Relaxed structures from a DFT study of a vacancy of Al in Al2O3 (R-3c)

They can include metastable forms, forms that only their symmetry keeps from distorting, and reference structures, such as a clean host or a free molecule. Many lattices were held, and may come from another functional. Learned potentials proposed many of the starting structures, and made any amorphous part.

A supercell with the defect (75 Al and 114 O atoms, charge +1, net moment 4 μB), relaxed in HSE06:
189
Lattice="4.7596 10.9917 -4.3321 7.1393 -9.6178 -4.3321 -11.8989 -1.374 -4.3321" pbc="T T T"
O -1.543 0.294 -11.904
Al 0.084 -0.003 -11.025
Al 2.405 1.388 -10.586
Al 0.026 -2.755 -10.517
Al -2.39 1.404 -10.549
O -3.096 -2.852 -9.79
O -0.742 -1.257 -9.787
O -3.297 -0.014 -9.794
O 6.227 -0.001 -9.757
O -0.928 4.115 -9.753
O -3.113 -5.399 -9.74
O -0.925 -4.131 -9.721
O 1.664 -2.853 -9.739
O 4.041 -1.261 -9.74
O 1.472 0 -9.741
O -0.72 1.262 -9.723
O 4.042 1.264 -9.744
O -3.117 2.868 -9.741
O 1.655 2.857 -9.745
O -3.108 5.383 -9.745
Al 7.243 -1.373 -8.983
Al -4.764 -5.513 -8.892
Al 0.003 -5.507 -8.893
Al -2.385 -1.373 -8.908
Al 2.401 -1.366 -8.889
Al -4.769 2.755 -8.892
Al 0.006 2.755 -8.899
Al 4.763 2.757 -8.906
Al -2.375 6.868 -8.904
Al -4.755 -8.26 -8.435
Al -2.37 -4.13 -8.402
Al 2.385 -4.123 -8.409
Al -4.777 -0.008 -8.404
Al -0.001 0.016 -8.399
Al 4.778 0.01 -8.436
Al -2.38 4.127 -8.415
Al 2.381 4.125 -8.425
Al -4.748 8.249 -8.421
O -3.823 -9.62 -7.577
O -6.399 -8.401 -7.583
O -1.649 -8.355 -7.58
O -4.036 -6.768 -7.583
O 0.726 -6.753 -7.585
O -6.219 -5.51 -7.582
O -1.457 -5.5 -7.574
O 3.302 -5.491 -7.58
O -4.032 -4.235 -7.594
O 0.732 -4.229 -7.579
O 5.488 -4.224 -7.58
O -6.417 -2.641 -7.582
O -1.65 -2.63 -7.596
O 3.115 -2.629 -7.577
O 7.873 -2.629 -7.583
O -3.837 -1.378 -7.597
O 0.92 -1.372 -7.59
O 5.711 -1.342 -7.575
O -6.422 -0.112 -7.577
O -1.658 -0.112 -7.594
O 3.116 -0.11 -7.578
O 7.644 -0.12 -7.564
O -4.033 1.483 -7.594
O 0.732 1.487 -7.573
O 5.479 1.5 -7.574
O -6.222 2.749 -7.581
O 8.066 2.741 -7.585
O -1.46 2.75 -7.584
O 3.3 2.752 -7.579
O -4.04 4.015 -7.579
O 0.727 4.007 -7.587
O 5.491 4.013 -7.578
O -6.448 5.605 -7.577
O -1.655 5.608 -7.581
O 3.114 5.607 -7.587
O 0.916 6.846 -7.623
O -3.846 6.869 -7.576
O -6.426 8.129 -7.598
O -1.653 8.126 -7.586
O -4.028 9.728 -7.575
Al -7.143 -6.865 -6.728
Al -2.382 -6.871 -6.737
Al 2.376 -6.869 -6.746
Al -4.765 -2.752 -6.74
Al 4.757 -2.754 -6.727
Al 9.47 -2.818 -6.703
Al -0.001 -2.746 -6.739
Al -7.142 1.373 -6.734
Al -2.385 1.379 -6.738
Al 2.381 1.377 -6.74
Al 7.102 1.446 -6.702
Al -4.738 5.494 -6.718
Al 0.004 5.497 -6.748
Al 4.763 5.5 -6.748
Al -2.367 9.615 -6.743
Al 2.377 -9.609 -6.276
Al -4.759 -5.5 -6.253
Al -0.001 -5.496 -6.252
Al 4.75 -5.495 -6.258
Al -7.139 -1.373 -6.254
Al -2.387 -1.374 -6.258
Al -9.516 2.724 -6.257
Al -4.765 2.747 -6.25
Al -0.003 2.755 -6.258
Al 4.737 2.757 -6.259
Al -2.369 6.874 -6.253
Al 2.384 6.862 -6.279
Al 7.145 6.862 -6.262
Al 2.38 -1.37 -6.25
Al 7.117 -1.4 -6.214
O 4.021 -9.685 -5.524
O 1.654 8.299 -5.51
O 1.647 -8.124 -5.42
O 6.405 -8.135 -5.42
O -0.923 -6.869 -5.414
O 3.829 -6.864 -5.419
O -3.107 -5.613 -5.425
O 1.649 -5.602 -5.414
O 6.403 -5.614 -5.414
O -5.494 -4.014 -5.427
O -0.732 -4.007 -5.422
O 4.027 -4.008 -5.412
O -3.305 -2.751 -5.434
O 6.212 -2.762 -5.406
O -8.062 -2.748 -5.412
O 1.454 -2.739 -5.409
O -10.239 -1.475 -5.423
O -5.491 -1.488 -5.428
O -0.729 -1.486 -5.429
O 4.035 -1.488 -5.417
O -7.869 0.111 -5.415
O -3.111 0.115 -5.431
O 1.64 0.104 -5.405
O 6.405 0.117 -5.388
O -10.448 1.366 -5.417
O -5.689 1.373 -5.425
O -0.93 1.381 -5.428
O 3.83 1.373 -5.414
O -7.871 2.633 -5.413
O -3.112 2.641 -5.424
O 1.649 2.633 -5.417
O 6.4 2.644 -5.407
O -5.49 4.243 -5.417
O -0.732 4.236 -5.417
O 4.023 4.236 -5.413
O -3.3 5.5 -5.411
O 1.457 5.486 -5.425
O 6.215 5.499 -5.41
O -0.721 6.759 -5.42
O 4.044 6.757 -5.42
O 6.427 8.35 -5.408
Al 4.7 -8.307 -4.647
Al -2.388 -4.118 -4.579
Al 2.374 -4.119 -4.574
Al -9.508 0 -4.57
Al -4.761 -0.004 -4.58
Al -0.033 0.007 -4.6
Al 4.749 -0.002 -4.566
Al -2.379 4.12 -4.576
Al 2.364 4.119 -4.578
Al 4.803 8.219 -4.579
Al 2.381 -6.868 -4.099
Al -0.019 -2.757 -4.098
Al 4.754 -2.753 -4.083
Al -4.757 -2.749 -4.097
Al -7.136 1.373 -4.091
Al -2.391 1.368 -4.087
Al 2.382 1.376 -4.099
Al -0.005 5.508 -4.104
Al 4.741 5.471 -4.105
O 0.926 -4.119 -3.25
O -1.649 -2.851 -3.258
O -4.048 -1.259 -3.279
O -6.224 0.002 -3.254
O -1.446 0.005 -3.264
O 3.295 -0.004 -3.251
O -4.054 1.282 -3.286
O 0.73 1.287 -3.265
O -1.658 2.865 -3.253
O 3.114 -5.388 -3.246
O 3.107 -2.861 -3.245
O 0.716 -1.275 -3.219
O 3.105 2.857 -3.248
O 0.918 4.132 -3.25
O 3.103 5.37 -3.244
O 3.426 8.055 -3.234
Al 2.395 -1.377 -2.394
Al -0.013 2.779 -2.417
Al -2.446 -1.378 -2.322
Al 0.045 0.098 -1.99
O -0.771 -1.411 -1.253
